Relaxed structures from a DFT study of these cases:
- a Ga dangling bond (backed by three N) with added H near the interface of SiO2 on GaN(1-100)
- a Ga dangling bond (backed by three N) near the interface of SiO2 on GaN(1-100)

They can include metastable forms and reference structures, such as a clean host or a free molecule. Learned potentials proposed many of the starting structures, and made any amorphous part.

A periodic cell (Ga80H5N80O70Si35, charge -1), relaxed in r2SCAN:
270
Lattice="12.7344 0 0 0 10.3688 0 -0.7418 0.9081 25.2844" pbc="T T T"
N 10.893 4.715 0.402
Ga 10.906 2.741 0.593
N 4.574 4.856 0.632
Ga 1.392 8.055 0.611
N 10.851 9.901 0.643
N 1.467 10.046 0.595
Ga 1.406 2.808 0.688
N 7.707 4.623 0.689
N 1.403 4.76 0.659
Ga 10.931 7.946 0.652
Ga 7.738 8.028 0.693
Ga 4.594 2.898 0.811
Ga 4.55 8.074 0.805
N 4.623 10.029 0.824
Ga 7.733 2.712 0.948
N 7.696 9.998 0.899
Ga 12.521 0.247 1.5
Ga 9.333 5.374 1.542
Ga 12.488 5.433 1.464
N 12.513 2.197 1.565
Ga 2.966 5.491 1.607
N 9.341 7.322 1.62
N 12.548 7.386 1.581
Ga 9.346 0.221 1.727
Ga 2.987 0.296 1.697
N 2.982 2.247 1.686
N 9.405 2.165 1.719
Ga 6.171 5.438 1.666
N 2.921 7.434 1.669
N 6.158 7.382 1.678
Ga 6.148 0.281 1.841
N 6.113 2.22 1.836
N 12.514 4.791 3.324
Ga 12.509 2.831 3.414
N 2.968 4.823 3.441
N 9.338 4.78 3.395
Ga 12.531 8.008 3.429
N 12.533 9.972 3.368
Ga 9.375 2.83 3.521
Ga 2.964 2.869 3.513
N 6.155 4.814 3.501
Ga 2.941 8.035 3.503
Ga 6.156 8.009 3.522
Ga 9.348 7.972 3.471
N 9.345 9.93 3.521
N 2.967 9.994 3.497
Ga 6.151 2.867 3.617
N 6.146 9.96 3.607
Ga 10.946 5.408 4.323
Ga 10.963 0.215 4.377
Ga 1.353 0.265 4.373
N 1.354 2.22 4.38
N 7.778 2.203 4.449
N 10.963 2.159 4.386
Ga 1.34 5.433 4.365
Ga 7.78 5.427 4.417
Ga 4.547 5.453 4.412
N 1.361 7.387 4.403
N 4.539 7.4 4.422
N 7.754 7.373 4.408
N 10.957 7.366 4.384
Ga 7.768 0.245 4.456
Ga 4.539 0.259 4.463
N 4.537 2.213 4.46
N 10.936 4.716 6.103
Ga 10.94 2.802 6.222
Ga 1.345 2.861 6.23
N 1.329 4.811 6.212
N 4.557 4.806 6.244
Ga 1.388 8.033 6.241
Ga 7.733 8.029 6.246
Ga 10.952 8.007 6.245
N 1.379 9.989 6.204
N 10.95 9.964 6.216
Ga 4.551 2.856 6.281
Ga 7.782 2.858 6.284
N 7.795 4.806 6.254
Ga 4.544 8.022 6.273
N 4.543 9.976 6.275
N 7.742 9.98 6.269
N 2.945 2.207 7.147
Ga 2.929 5.433 7.141
N 9.316 7.431 7.126
N 6.163 2.208 7.165
N 9.356 2.172 7.183
N 12.518 2.172 7.155
Ga 6.184 5.428 7.155
Ga 9.468 5.455 7.22
Ga 12.403 5.457 7.212
N -0.158 7.431 7.179
N 2.959 7.387 7.202
N 6.138 7.38 7.168
Ga -0.205 10.593 7.157
Ga 2.946 10.622 7.164
Ga 6.147 10.621 7.165
Ga 9.357 10.592 7.157
H 10.924 6.063 8.066
Ga -0.214 2.8 8.989
Ga 2.957 2.836 8.972
Ga 6.162 2.839 8.998
Ga 9.326 2.797 9.031
N -0.149 4.717 9.039
N 9.275 4.707 9.046
N 2.965 4.791 8.977
N 6.152 4.79 8.999
Ga 6.144 8.008 9.007
Ga 9.376 8.007 8.979
N -0.204 9.961 8.995
N 2.955 9.962 8.99
N 6.138 9.958 8.984
N 9.346 9.966 8.995
Ga -0.19 8.01 9.051
Ga 2.952 8.017 9.058
Ga 10.926 5.429 9.833
N 1.384 2.149 9.873
N 4.561 2.178 9.87
N 10.931 2.175 9.942
Ga 1.385 5.436 9.924
Ga 4.554 5.438 9.881
N 7.763 7.347 9.866
Ga 1.38 10.566 9.941
Ga 4.546 10.588 9.909
Ga 7.73 10.606 9.882
Ga 10.942 10.593 9.917
N 7.718 2.181 9.968
Ga 7.747 5.386 9.952
N 4.548 7.388 9.989
N 10.952 7.4 9.991
N 1.4 7.389 10.084
Ga 1.376 2.866 11.637
Ga 7.773 8.022 11.649
Ga 4.546 2.843 11.665
N 1.371 4.829 11.742
N 4.557 4.801 11.691
N 4.526 9.954 11.734
N 7.718 9.968 11.687
N 10.943 9.959 11.745
Ga 7.707 2.829 11.816
Ga 10.935 2.863 11.757
N 7.769 4.77 11.822
N 10.903 4.806 11.77
Ga 4.572 8.019 11.85
Ga 10.952 8.01 11.791
N 1.381 9.924 11.77
Ga 1.402 8.003 12.012
N 2.947 2.223 12.531
N -0.169 2.149 12.612
N 9.335 2.152 12.645
N 6.246 7.33 12.626
Ga 9.321 10.587 12.603
N 6.081 2.135 12.73
Ga -0.232 5.364 12.73
Ga 2.982 5.406 12.674
Ga 6.139 5.372 12.671
N 9.315 7.418 12.667
Ga -0.207 10.548 12.699
Ga 6.13 10.541 12.669
Ga 2.955 10.61 12.723
Ga 9.352 5.433 12.79
N -0.244 7.319 12.922
N 3.102 7.365 13.125
H 9.367 2.437 13.625
Si 0.028 2.767 14.237
Si 2.89 2.857 14.172
O 2.897 4.444 14.182
O 5.967 4.404 14.206
O 6.088 9.54 14.202
O 9.16 9.776 14.204
H 2.879 10.282 14.2
Si 5.744 2.829 14.331
O -0.201 4.348 14.253
Si 6.372 7.967 14.267
Si 9.215 8.179 14.266
O -0.227 9.617 14.283
Si 12.15 8.074 14.518
O 9.457 5.031 14.583
O 1.496 2.304 14.79
O 4.265 2.336 14.837
Si 3.631 7.48 14.893
O 7.827 7.605 14.912
O 5.211 7.084 14.972
O 10.605 7.756 14.958
O 11.644 1.931 15.057
O 6.673 2.146 15.431
O 3.675 8.919 15.694
O 0.167 7.384 15.767
O 2.851 6.452 15.866
Si 9.357 4.719 16.153
O 7.899 4.142 16.522
Si 11.367 2.306 16.597
O 10.38 3.552 16.613
Si 7.265 2.705 16.817
O 8.243 1.484 17.147
O 9.61 5.891 17.241
O 0.034 2.732 17.268
Si 3.896 9.176 17.293
O 10.779 1.048 17.424
Si 0.097 7.601 17.381
Si 2.785 6.43 17.494
O 0.399 9.182 17.575
O 2.799 10.312 17.67
O 1.244 6.606 17.956
O 3.631 7.725 17.986
O 5.29 9.644 18.003
O 6.28 2.952 18.059
Si 9.359 1.092 18.201
O 3.419 5.112 18.182
O 11.478 7.31 18.197
Si 1.435 10.003 18.488
Si 10.114 6.552 18.619
Si 0.424 2.519 18.817
O 9.033 10.04 18.816
O 0.808 0.98 19.079
O 1.634 3.483 19.136
O 8.934 7.524 19.139
O 9.396 2.257 19.33
O 4.14 2.807 19.384
Si 3.1 4.032 19.356
Si 5.729 2.568 19.516
Si 5.628 9.858 19.602
O 1.821 9.015 19.682
O 11.936 2.951 19.761
Si 8.553 8.911 19.848
O 6.041 1.03 19.851
O 10.43 5.61 19.925
O 6.938 8.992 20.052
Si 10.581 2.406 20.428
O 4.307 9.563 20.517
O 6.377 3.443 20.724
O 3.136 4.669 20.831
Si 2.908 8.78 20.833
O 3.29 7.231 20.897
O 10.879 0.918 20.951
O 8.158 5.349 21.148
O 5.473 5.849 21.218
O 9.421 9.1 21.222
Si 9.759 5.096 21.32
O 10.077 3.511 21.486
Si 6.682 4.808 21.534
Si 3.875 5.899 21.533
O 12.06 9.001 21.773
Si 10.711 9.919 21.797
O 2.065 9.159 22.147
O 10.349 5.785 22.696
Si 0.583 9.305 22.792
O 3.474 5.816 23.109
O 0.32 10.893 23.109
O 6.686 4.685 23.155
O 10.532 10.439 23.308
O 2.634 0.911 23.838
O 8.213 11.062 23.818
O 8.265 6.604 23.925
O 5.43 11.097 23.882
Si 9.872 6.478 24.097
O 5.627 6.831 24.114
Si 6.892 5.86 24.246
O 0.545 8.444 24.154
Si 9.747 1.049 24.288
Si 1.1 1.305 24.262
O 10.095 2.614 24.357
O 0.793 2.869 24.362
Si 4.037 6.642 24.372
O 10.425 7.944 24.358
Si 6.863 1.189 24.546
Si 4.033 1.323 24.503
O 4.076 2.919 24.546
O 3.48 8.125 24.512
H 7.044 8.74 24.468
O 6.956 2.762 24.662
H 0.702 6.007 24.978

A periodic cell (Ga80H5N80O70Si35, charge -1), relaxed in r2SCAN:
270
Lattice="12.7344 0 0 0 10.3688 0 -0.7418 0.9081 25.2844" pbc="T T T"
N 10.89 4.712 0.41
Ga 10.902 2.738 0.593
N 4.57 4.849 0.618
Ga 1.384 8.05 0.611
N 10.847 9.898 0.639
N 1.462 10.041 0.59
Ga 1.4 2.802 0.683
N 7.71 4.619 0.69
N 1.391 4.755 0.664
Ga 10.928 7.943 0.657
Ga 7.741 8.022 0.695
Ga 4.59 2.891 0.799
Ga 4.547 8.069 0.794
N 4.619 10.024 0.817
Ga 7.73 2.706 0.943
N 7.693 9.993 0.892
Ga 12.519 0.243 1.496
Ga 12.479 5.432 1.478
N 12.509 2.195 1.566
Ga 9.335 5.372 1.552
Ga 2.964 5.486 1.593
N 9.341 7.319 1.629
N 12.543 7.384 1.589
Ga 9.341 0.216 1.722
Ga 2.983 0.288 1.691
N 2.979 2.239 1.675
N 9.402 2.163 1.718
Ga 6.166 5.433 1.651
N 2.92 7.428 1.659
N 6.154 7.376 1.669
Ga 6.145 0.273 1.835
N 6.108 2.212 1.825
N 12.499 4.793 3.346
Ga 12.507 2.832 3.413
N 2.97 4.81 3.424
N 9.345 4.781 3.416
Ga 12.515 8.007 3.443
N 12.528 9.973 3.359
Ga 9.369 2.83 3.519
Ga 2.963 2.856 3.502
N 6.146 4.801 3.483
Ga 2.94 8.027 3.493
Ga 6.151 8.002 3.512
Ga 9.359 7.97 3.486
N 9.345 9.93 3.512
N 2.964 9.984 3.491
Ga 6.146 2.853 3.606
N 6.143 9.951 3.602
Ga 1.35 5.429 4.338
Ga 1.345 0.244 4.372
Ga 10.96 0.232 4.362
N 1.353 2.2 4.368
N 7.771 2.18 4.435
N 10.959 2.189 4.392
Ga 4.543 5.443 4.399
Ga 7.762 5.423 4.389
Ga 10.942 5.439 4.364
N 1.363 7.379 4.392
N 4.536 7.389 4.414
N 7.745 7.365 4.395
N 10.955 7.383 4.42
Ga 4.536 0.248 4.458
Ga 7.77 0.221 4.455
N 4.533 2.202 4.452
Ga 1.363 2.823 6.214
Ga 10.938 2.815 6.232
N 1.376 4.768 6.176
N 4.553 4.791 6.232
N 7.738 4.758 6.215
N 10.934 4.763 6.194
Ga 1.383 8.003 6.237
Ga 7.735 7.992 6.244
N 1.364 9.965 6.208
N 10.948 10.004 6.179
Ga 4.548 2.839 6.274
Ga 7.758 2.816 6.266
Ga 4.541 8.018 6.265
N 4.541 9.968 6.269
N 7.755 9.952 6.272
Ga 10.946 8.031 6.355
N 2.948 2.189 7.146
Ga -0.209 5.393 7.139
Ga 2.946 5.433 7.134
Ga 6.16 5.427 7.146
Ga 9.339 5.386 7.142
N 9.283 7.294 7.101
N 6.154 2.189 7.165
N 9.349 2.191 7.176
N 12.521 2.188 7.152
N -0.131 7.308 7.162
N 2.962 7.383 7.197
N 6.13 7.375 7.162
Ga 2.94 10.603 7.164
Ga 6.149 10.6 7.165
Ga 9.366 10.6 7.166
Ga 12.516 10.599 7.163
H 10.926 8.661 8.099
Ga 9.484 8.051 8.916
Ga -0.223 2.821 8.984
Ga 2.956 2.847 8.966
Ga 9.336 2.819 9.023
Ga 6.161 2.853 8.991
N -0.223 4.77 8.989
N 2.947 4.803 8.969
N 6.169 4.804 8.988
N 9.352 4.762 8.994
Ga 6.163 8.015 9.005
Ga 12.443 8.044 8.993
N -0.167 10.012 9.015
N 2.958 9.97 8.992
N 6.132 9.966 8.986
N 9.3 10.033 9.018
Ga 2.937 8.023 9.058
N 7.802 7.378 9.836
N 1.379 2.187 9.869
N 4.56 2.19 9.863
N 10.931 2.198 9.949
Ga 7.783 5.431 9.919
Ga 1.35 5.475 9.9
Ga 4.554 5.452 9.868
Ga 1.394 10.591 9.95
Ga 4.546 10.594 9.905
Ga 7.711 10.641 9.888
Ga 10.939 10.603 9.9
N 7.722 2.227 9.96
Ga 10.928 5.38 9.966
N 10.96 7.293 10.039
N 4.55 7.398 9.978
N 1.375 7.413 10.066
Ga 1.375 2.88 11.637
Ga 7.786 8.034 11.622
Ga 4.547 2.852 11.657
N 1.354 4.841 11.718
N 4.558 4.809 11.675
N 10.946 9.943 11.728
N 4.527 9.966 11.732
N 7.709 9.981 11.686
Ga 7.71 2.846 11.81
Ga 10.937 2.833 11.786
N 7.786 4.787 11.792
N 10.902 4.77 11.828
Ga 4.574 8.03 11.839
Ga 10.956 7.987 11.795
N 1.391 9.934 11.775
Ga 1.396 8.009 11.987
N 2.949 2.234 12.525
N -0.16 2.141 12.62
N 9.327 2.141 12.646
Ga 2.978 5.421 12.647
Ga 6.147 5.39 12.641
N 6.255 7.344 12.609
Ga 9.32 10.576 12.589
N 6.084 2.148 12.72
N 9.311 7.421 12.672
Ga -0.206 10.538 12.693
Ga 6.129 10.549 12.671
Ga 2.96 10.617 12.728
Ga -0.22 5.367 12.757
Ga 9.339 5.441 12.809
N -0.238 7.319 12.934
N 3.103 7.372 13.113
H 9.355 2.414 13.631
Si 0.04 2.758 14.245
Si 2.895 2.873 14.163
O 5.995 4.424 14.18
O 2.882 4.46 14.156
O 6.084 9.545 14.201
O 9.164 9.781 14.2
H 2.903 10.306 14.21
Si 5.757 2.852 14.317
O -0.188 4.339 14.268
Si 6.372 7.973 14.255
Si 9.214 8.184 14.268
O -0.232 9.62 14.284
Si 12.149 8.078 14.523
O 9.447 5.035 14.595
O 1.512 2.306 14.794
O 4.276 2.374 14.831
Si 3.632 7.48 14.881
O 7.823 7.613 14.912
O 5.212 7.085 14.954
O 10.602 7.758 14.961
O 11.652 1.922 15.06
O 6.687 2.166 15.416
O 3.677 8.916 15.689
O 0.163 7.387 15.774
O 2.852 6.453 15.858
Si 9.354 4.719 16.165
O 7.896 4.15 16.545
Si 11.364 2.301 16.597
O 10.374 3.543 16.608
Si 7.263 2.708 16.816
O 8.235 1.482 17.148
O 0.03 2.732 17.268
O 9.624 5.888 17.25
Si 3.897 9.173 17.287
O 10.774 1.045 17.424
Si 0.097 7.605 17.386
Si 2.786 6.43 17.487
O 0.396 9.186 17.578
O 2.8 10.31 17.664
O 6.265 2.945 18.05
O 1.247 6.609 17.955
O 3.633 7.723 17.98
O 5.289 9.643 18.001
Si 9.353 1.089 18.2
O 3.419 5.109 18.171
O 11.483 7.314 18.209
Si 1.437 10.007 18.485
Si 10.12 6.552 18.629
Si 0.423 2.522 18.817
O 9.028 10.034 18.812
O 0.816 0.986 19.078
O 1.627 3.494 19.134
O 8.934 7.519 19.145
O 9.392 2.251 19.331
Si 3.098 4.032 19.347
O 4.131 2.8 19.378
Si 5.72 2.566 19.511
Si 5.625 9.857 19.601
O 1.822 9.018 19.68
O 11.932 2.949 19.759
Si 8.55 8.909 19.848
O 6.039 1.029 19.85
O 10.436 5.609 19.935
O 6.934 8.99 20.051
Si 10.579 2.401 20.427
O 4.305 9.565 20.517
O 6.37 3.446 20.715
O 3.144 4.669 20.821
Si 2.907 8.778 20.831
O 10.882 0.913 20.947
O 3.293 7.23 20.886
O 8.161 5.342 21.15
O 5.479 5.854 21.213
O 9.417 9.1 21.221
Si 9.762 5.09 21.325
O 10.078 3.504 21.488
Si 6.682 4.806 21.531
Si 3.88 5.9 21.523
O 12.056 8.992 21.772
Si 10.71 9.915 21.794
O 2.061 9.147 22.147
O 10.352 5.776 22.704
Si 0.58 9.296 22.791
O 3.477 5.814 23.098
O 0.318 10.886 23.104
O 6.684 4.682 23.152
O 10.531 10.437 23.305
O 2.631 0.905 23.833
O 8.211 11.058 23.813
O 8.266 6.598 23.924
O 5.427 11.091 23.875
Si 9.872 6.474 24.102
O 5.629 6.827 24.114
Si 6.894 5.855 24.245
O 0.541 8.437 24.154
Si 9.744 1.046 24.285
Si 1.096 1.299 24.257
O 10.091 2.611 24.357
O 0.786 2.863 24.358
Si 4.038 6.638 24.362
O 10.424 7.941 24.362
Si 6.86 1.183 24.54
Si 4.03 1.317 24.496
O 4.074 2.913 24.535
O 3.48 8.121 24.501
H 7.055 8.732 24.47
O 6.954 2.757 24.657
H 0.678 6.005 24.984

A periodic cell (Ga80H5N80O70Si35, net moment 1 μB), relaxed in r2SCAN:
270
Lattice="12.7344 0 0 0 10.3688 0 -0.7418 0.9081 25.2844" pbc="T T T"
N 10.893 4.707 0.399
Ga 10.905 2.735 0.577
N 4.577 4.847 0.618
Ga 10.933 7.941 0.642
Ga 1.394 8.048 0.602
N 10.851 9.894 0.635
N 1.468 10.037 0.587
Ga 1.407 2.799 0.667
N 7.711 4.617 0.684
N 1.398 4.753 0.654
Ga 7.739 8.022 0.683
Ga 4.598 2.89 0.786
Ga 4.553 8.068 0.799
N 4.626 10.021 0.816
Ga 7.731 2.704 0.928
N 7.698 9.99 0.891
Ga 12.522 0.241 1.478
Ga 9.337 5.367 1.53
Ga 12.481 5.427 1.452
N 12.513 2.192 1.557
Ga 6.171 5.431 1.647
Ga 2.97 5.485 1.581
N 9.343 7.315 1.616
N 12.549 7.378 1.582
Ga 9.346 0.214 1.712
Ga 2.99 0.287 1.68
N 2.986 2.238 1.665
N 9.404 2.159 1.709
N 2.921 7.426 1.667
N 6.162 7.375 1.678
Ga 6.151 0.272 1.83
N 6.114 2.211 1.824
N 12.505 4.791 3.339
Ga 12.511 2.829 3.393
N 2.972 4.817 3.424
N 9.346 4.779 3.406
Ga 12.531 8.007 3.416
N 12.529 9.968 3.36
Ga 9.362 2.828 3.5
Ga 2.978 2.863 3.481
N 6.153 4.804 3.488
Ga 2.949 8.026 3.493
Ga 6.16 8.003 3.517
Ga 9.344 7.969 3.452
N 9.347 9.925 3.515
N 2.972 9.981 3.489
Ga 6.15 2.855 3.599
N 6.15 9.953 3.604
Ga 1.356 0.249 4.342
N 1.362 2.198 4.342
Ga 1.351 5.435 4.322
Ga 10.943 5.423 4.327
Ga 10.961 0.219 4.353
N 7.777 2.189 4.446
N 10.958 2.168 4.375
Ga 4.549 5.446 4.397
Ga 7.767 5.424 4.387
N 1.356 7.388 4.419
N 4.543 7.391 4.423
N 7.763 7.368 4.419
N 10.956 7.373 4.393
Ga 7.77 0.229 4.451
Ga 4.542 0.251 4.455
N 4.536 2.206 4.455
Ga 10.866 2.748 6.195
Ga 1.432 2.76 6.174
N 1.402 4.743 6.164
N 10.887 4.73 6.167
N 4.556 4.803 6.239
N 7.759 4.791 6.233
Ga 1.423 8.087 6.224
Ga 10.909 8.064 6.208
N 1.375 10.032 6.208
N 10.944 10.011 6.22
Ga 7.752 2.838 6.269
Ga 4.565 2.85 6.271
Ga 4.555 8.018 6.266
Ga 7.751 8.008 6.257
N 4.55 9.967 6.273
N 7.754 9.958 6.276
Ga 12.509 4.792 7.126
Ga 2.955 5.441 7.145
Ga -0.208 0.264 7.166
N 2.975 2.19 7.162
N 6.161 2.198 7.172
N 9.329 2.182 7.202
N 12.516 2.271 7.158
Ga 6.162 5.431 7.158
Ga 9.347 5.426 7.161
N 2.948 7.394 7.204
N 6.149 7.38 7.177
N 9.371 7.378 7.161
N -0.195 7.668 7.237
Ga 2.969 10.612 7.178
Ga 6.15 10.609 7.169
Ga 9.341 10.602 7.174
H -0.161 6.661 7.337
Ga 2.967 2.85 8.98
Ga 6.163 2.845 9.003
Ga 9.329 2.844 9.037
N -0.224 4.756 9.025
N 2.949 4.806 8.977
N 6.168 4.797 8.999
N 9.353 4.794 9.003
Ga 6.142 8.021 9.017
Ga 9.368 8.019 9
N -0.208 10.048 9.023
N 2.956 9.973 9.004
N 6.143 9.971 8.994
N 9.348 9.971 9.004
Ga -0.231 2.768 9.066
Ga 2.957 8.03 9.07
Ga -0.177 8.119 9.156
N 1.391 2.182 9.89
N 4.564 2.191 9.878
Ga 4.559 5.448 9.888
Ga 7.762 5.412 9.948
Ga 1.372 5.471 9.919
N 7.765 7.363 9.874
Ga 4.553 10.599 9.924
Ga 7.731 10.629 9.892
Ga 10.918 10.621 9.946
N 7.736 2.216 9.968
N 10.905 2.203 9.978
Ga 10.921 5.424 9.965
N 4.548 7.396 9.994
N 10.959 7.381 9.968
Ga 1.401 10.596 9.973
N 1.396 7.417 10.099
Ga 1.38 2.886 11.666
Ga 4.55 2.853 11.678
N 1.355 4.847 11.728
N 4.557 4.81 11.691
Ga 7.769 8.04 11.662
N 4.528 9.966 11.745
N 7.718 9.986 11.692
Ga 7.706 2.841 11.831
Ga 10.93 2.863 11.816
N 7.783 4.782 11.809
N 10.902 4.809 11.817
Ga 10.95 8.008 11.804
N 1.384 9.939 11.789
N 10.941 9.957 11.754
Ga 4.57 8.031 11.864
Ga 1.418 8.018 12.056
N 2.95 2.236 12.542
N -0.166 2.155 12.63
N 6.247 7.34 12.63
Ga 9.316 10.591 12.622
N 6.083 2.146 12.736
N 9.327 2.156 12.673
Ga 2.982 5.426 12.669
Ga 6.143 5.385 12.666
N 9.313 7.428 12.674
Ga -0.207 10.553 12.719
Ga 2.962 10.624 12.746
Ga 6.13 10.552 12.686
Ga -0.218 5.379 12.77
Ga 9.334 5.447 12.828
N -0.247 7.329 12.934
N 3.101 7.377 13.139
H 9.345 2.432 13.658
Si 2.892 2.874 14.184
O 5.989 4.418 14.199
O 2.874 4.461 14.17
O 6.091 9.543 14.211
O 9.156 9.781 14.219
H 2.892 10.294 14.223
Si 0.033 2.767 14.264
Si 5.755 2.846 14.341
O -0.196 4.348 14.273
Si 6.37 7.97 14.278
Si 9.213 8.186 14.283
O -0.229 9.621 14.297
Si 12.147 8.08 14.541
O 9.461 5.024 14.6
O 1.505 2.308 14.802
O 4.271 2.369 14.846
Si 3.633 7.481 14.916
O 7.826 7.602 14.917
O 5.212 7.08 14.974
O 10.601 7.758 14.968
O 11.643 1.925 15.065
O 6.681 2.15 15.431
O 3.683 8.921 15.706
O 0.166 7.381 15.778
O 2.852 6.449 15.879
Si 9.358 4.71 16.174
O 7.898 4.134 16.533
Si 11.366 2.293 16.611
O 10.381 3.541 16.621
Si 7.273 2.693 16.827
O 8.255 1.47 17.136
O 9.617 5.887 17.247
O 0.039 2.72 17.267
Si 3.898 9.176 17.309
O 10.783 1.032 17.431
Si 0.099 7.599 17.397
Si 2.787 6.426 17.511
O 0.402 9.181 17.578
O 2.8 10.312 17.678
O 1.244 6.601 17.966
O 3.631 7.723 17.994
O 5.294 9.641 18.015
O 6.291 2.929 18.069
Si 9.358 1.072 18.204
O 3.423 5.106 18.189
O 11.478 7.31 18.206
Si 1.435 10.003 18.495
Si 10.118 6.545 18.63
Si 0.425 2.516 18.821
O 9.026 10.019 18.811
O 0.809 0.979 19.087
O 1.631 3.484 19.138
O 8.932 7.507 19.151
O 9.392 2.235 19.334
O 4.137 2.785 19.367
Si 3.104 4.016 19.355
Si 5.725 2.551 19.524
Si 5.629 9.846 19.617
O 1.817 9.012 19.687
O 11.929 2.947 19.753
O 6.04 1.017 19.872
O 10.437 5.595 19.928
Si 8.55 8.897 19.853
O 6.937 8.977 20.063
Si 10.582 2.391 20.427
O 4.306 9.543 20.527
O 6.363 3.437 20.729
O 3.159 4.641 20.835
Si 2.906 8.759 20.831
O 10.892 0.905 20.948
O 3.279 7.207 20.874
O 8.161 5.332 21.148
O 5.481 5.854 21.216
O 9.422 9.091 21.223
Si 9.761 5.078 21.318
O 10.078 3.494 21.488
Si 6.682 4.802 21.53
Si 3.881 5.887 21.521
O 12.061 8.978 21.771
Si 10.717 9.905 21.79
O 2.068 9.124 22.154
O 10.351 5.769 22.695
Si 0.584 9.28 22.787
O 3.48 5.814 23.099
O 0.324 10.87 23.101
O 6.686 4.685 23.154
O 10.539 10.425 23.305
O 2.637 0.897 23.831
O 8.216 11.047 23.81
O 8.269 6.607 23.926
O 5.433 11.079 23.874
Si 9.875 6.471 24.087
O 5.631 6.835 24.119
Si 1.101 1.291 24.246
Si 6.895 5.861 24.238
O 0.541 8.423 24.154
Si 9.749 1.039 24.274
O 10.096 2.603 24.349
O 0.789 2.855 24.349
Si 4.04 6.639 24.358
O 10.437 7.932 24.358
Si 6.866 1.176 24.532
Si 4.037 1.31 24.488
O 4.085 2.906 24.529
O 3.477 8.119 24.512
H 7.051 8.733 24.46
O 6.961 2.749 24.648
H 0.688 6.003 24.973
